Relaxed crystal structures

Fe5Ni3 (Cmmm), relaxed in r2SCAN:
{"group": "Cmmm", "cell": {"a": 10.148, "b": 5.03, "c": 3.586}, "sites": [["Fe", "2a", 0, 0, 0], ["Ni", "2b", 0.5, 0, 0], ["Ni", "4g", 0.2538, 0, 0], ["Fe", "8q", 0.1265, 0.2518, 0.5]]}

TiCoNi2 (P4/mmm), relaxed in r2SCAN:
{"group": "P4/mmm", "cell": {"a": 3.524, "c": 3.665}, "sites": [["Ti", "1a", 0, 0, 0], ["Co", "1c", 0.5, 0.5, 0], ["Ni", "2e", 0, 0.5, 0.5]]}
